Relaxed crystal structures

NaRe3O9 (P-3m1), relaxed in r2SCAN:
{"group": "P-3m1", "cell": {"a": 5.337, "c": 6.547}, "sites": [["Na", "1a", 0, 0, 0], ["Re", "1b", 0, 0, 0.5], ["Re", "2d", "1/3", "2/3", 0.1706], ["O", "3e", 0.5, 0, 0], ["O", "6i", 0.1659, 0.8341, 0.3316]]}

Na2Re3O9 (P-3m1), relaxed in r2SCAN:
{"group": "P-3m1", "cell": {"a": 5.384, "c": 6.597}, "sites": [["Na", "2d", "1/3", "2/3", 0.6741], ["Re", "1b", 0, 0, 0.5], ["Re", "2d", "1/3", "2/3", 0.1638], ["O", "3e", 0.5, 0, 0], ["O", "6i", 0.1677, 0.8323, 0.3356]]}

NaRe3O9 (P4/mmm), relaxed in r2SCAN:
{"group": "P4/mmm", "cell": {"a": 3.775, "c": 11.342}, "sites": [["Na", "1c", 0.5, 0.5, 0], ["Re", "2g", 0, 0, 0.1714], ["Re", "1b", 0, 0, 0.5], ["O", "1a", 0, 0, 0], ["O", "2g", 0, 0, 0.3334], ["O", "4i", 0, 0.5, 0.1658], ["O", "2e", 0, 0.5, 0.5]]}
